Relaxed structures: P42/mnm FeF2(001) on P-4m2 CdZnTe2(001) [zincblende (100)]

2 cells of FeF2(001) on 2 of CdZnTe2(001), with [1-10] along [110]; the film is strained by −4.1% and −4.1% in the plane and +4.9% along its normal. The learned potential PET-MAD placed the film on the substrate, for up to three pairs of terminations. DFT then relaxed up to 6 Å on each side of the interface, with the rest of the substrate held and the rest of the film rigid, and the same atoms of each slab alone.

The interface (8 Cd, 56 F, 28 Fe, 16 Te and 8 Zn atoms), relaxed in r2SCAN+rVV10:
116
Lattice="4.4305 4.4305 0 -4.4305 4.4305 0 0 0 60.48" pbc="T T F"
Zn 2.218 2.222 6.546
Te -2.206 4.206 6.547
Te 2.222 4.668 6.551
Cd -4.42 4.427 8.329
Cd 0.008 4.429 8.332
Te 0.008 2.212 10.073
Te -0.007 6.645 10.074
Zn -2.215 2.215 11.523
Zn 2.215 2.215 11.523
Te -2.215 4.431 12.986
Te 2.215 4.431 12.986
Cd 0 0 14.713
Cd 0 4.431 14.713
Te 0 2.215 16.441
Te 0 6.646 16.441
Zn -2.215 2.215 17.904
Zn 2.215 2.215 17.904
Te -2.215 4.431 19.367
Te 2.215 4.431 19.367
Cd 0 0 21.094
Cd 0 4.431 21.094
Te 0 2.215 22.822
Te 0 6.646 22.822
Zn -2.215 2.215 24.284
Zn 2.215 2.215 24.284
Te -2.17 4.426 25.71
Te 2.186 4.43 25.713
Cd 0.015 8.813 27.331
Cd 0.012 4.4 27.482
Te 0.078 2.124 29.091
Te -0.19 6.666 29.078
Zn 2.157 6.615 30.119
F -1.396 3.374 31.695
F 2.879 3.659 31.744
F 1.309 5.593 31.732
Fe 0.314 2.39 31.771
F -2.618 5.641 31.822
Fe -0.402 6.591 31.804
F 0.689 7.66 33.342
F -0.622 1.374 33.365
Fe -2.216 4.384 33.413
Fe 2.268 4.645 33.41
F 0.822 3.343 33.516
F -0.719 5.634 33.583
F 3.057 3.628 35.131
F -2.975 5.396 35.139
Fe 0.065 2.292 35.165
F -1.42 3.516 35.16
F 1.505 5.505 35.167
Fe 0.035 6.753 35.168
F -0.792 1.413 36.882
F 0.893 3.19 36.882
Fe -2.164 4.517 36.883
Fe 2.267 4.517 36.883
F -0.792 5.844 36.882
F 0.893 7.621 36.882
Fe 0.05 2.301 38.627
F -1.274 3.677 38.629
F 3.156 3.677 38.629
F -3.054 5.358 38.627
F 1.377 5.358 38.627
Fe 0.049 6.732 38.627
F -0.792 1.413 40.374
F 0.893 3.19 40.374
Fe -2.164 4.517 40.375
Fe 2.267 4.517 40.375
F -0.792 5.844 40.374
F 0.893 7.621 40.374
Fe 0.05 2.301 42.119
F -1.274 3.677 42.121
F 3.156 3.677 42.121
F -3.054 5.358 42.119
F 1.377 5.358 42.119
Fe 0.049 6.732 42.119
F -0.792 1.413 43.866
F 0.893 3.19 43.866
Fe -2.164 4.517 43.867
Fe 2.267 4.517 43.867
F -0.792 5.844 43.866
F 0.893 7.621 43.866
Fe 0.05 2.301 45.611
F -1.274 3.677 45.613
F 3.156 3.677 45.613
F -3.054 5.358 45.611
F 1.377 5.358 45.611
Fe 0.049 6.732 45.611
F -0.792 1.413 47.358
F 0.893 3.19 47.358
Fe -2.164 4.517 47.359
Fe 2.267 4.517 47.359
F -0.792 5.844 47.358
F 0.893 7.621 47.358
Fe 0.05 2.301 49.103
F -1.274 3.677 49.105
F 3.156 3.677 49.105
F -3.054 5.358 49.103
F 1.377 5.358 49.103
Fe 0.049 6.732 49.103
Fe -2.167 4.518 50.706
Fe 2.264 4.518 50.706
F -0.836 1.47 50.776
F 0.936 3.132 50.776
F -0.836 5.9 50.776
F 0.936 7.562 50.776
F -1.256 3.661 52.345
F 3.175 3.661 52.345
F -3.071 5.369 52.346
F 1.359 5.369 52.346
Fe 0.05 2.298 52.531
Fe 0.05 6.729 52.531
Fe -2.162 4.514 53.9
Fe 2.269 4.514 53.9
F -0.893 1.389 54.131
F 0.994 3.218 54.128
F -0.893 5.819 54.131
F 0.994 7.649 54.128

The strained slab of P42/mnm FeF2(001) alone (56 F and 28 Fe atoms), relaxed in r2SCAN+rVV10:
84
Lattice="4.4305 4.4305 0 -4.4305 4.4305 0 0 0 35.84" pbc="T T F"
F -1.255 3.579 6.618
F 3.176 3.577 6.619
F -3.064 5.442 6.62
F 1.369 5.44 6.62
Fe 0.056 2.296 6.787
Fe 0.058 6.724 6.788
Fe -2.158 4.51 8.292
Fe 2.274 4.508 8.292
F -0.787 1.4 8.429
F 0.903 3.187 8.429
F -0.786 5.829 8.428
F 0.904 7.617 8.43
Fe 0.057 2.293 10.126
F -1.326 3.626 10.075
F 3.106 3.626 10.075
F -2.991 5.391 10.075
F 1.441 5.391 10.075
Fe 0.058 6.723 10.126
F -0.786 1.404 11.808
F 0.9 3.182 11.808
Fe -2.158 4.508 11.809
Fe 2.273 4.508 11.809
F -0.786 5.835 11.808
F 0.9 7.612 11.808
Fe 0.056 2.292 13.554
F -1.268 3.668 13.555
F 3.162 3.668 13.555
F -3.047 5.35 13.554
F 1.383 5.35 13.554
Fe 0.056 6.723 13.554
F -0.786 1.404 15.3
F 0.9 3.182 15.3
Fe -2.158 4.508 15.301
Fe 2.273 4.508 15.301
F -0.786 5.835 15.3
F 0.9 7.612 15.3
Fe 0.056 2.292 17.046
F -1.268 3.668 17.047
F 3.162 3.668 17.047
F -3.047 5.35 17.046
F 1.383 5.35 17.046
Fe 0.056 6.723 17.046
F -0.786 1.404 18.793
F 0.9 3.182 18.793
Fe -2.158 4.508 18.793
Fe 2.273 4.508 18.793
F -0.786 5.835 18.793
F 0.9 7.612 18.793
Fe 0.056 2.292 20.538
F -1.268 3.668 20.539
F 3.162 3.668 20.539
F -3.047 5.35 20.538
F 1.383 5.35 20.538
Fe 0.056 6.723 20.538
F -0.786 1.404 22.285
F 0.9 3.182 22.285
Fe -2.158 4.508 22.285
Fe 2.273 4.508 22.285
F -0.786 5.835 22.285
F 0.9 7.612 22.285
Fe 0.056 2.292 24.03
F -1.268 3.668 24.032
F 3.162 3.668 24.032
F -3.047 5.35 24.03
F 1.383 5.35 24.03
Fe 0.056 6.723 24.03
Fe -2.161 4.509 25.633
Fe 2.27 4.509 25.633
F -0.83 1.461 25.703
F 0.942 3.123 25.702
F -0.83 5.891 25.703
F 0.942 7.553 25.702
F -1.249 3.652 27.271
F 3.181 3.652 27.271
F -3.065 5.36 27.273
F 1.365 5.36 27.273
Fe 0.056 2.29 27.458
Fe 0.056 6.72 27.458
Fe -2.155 4.506 28.827
Fe 2.275 4.506 28.827
F -0.887 1.38 29.058
F 1 3.209 29.055
F -0.887 5.81 29.058
F 1 7.64 29.055
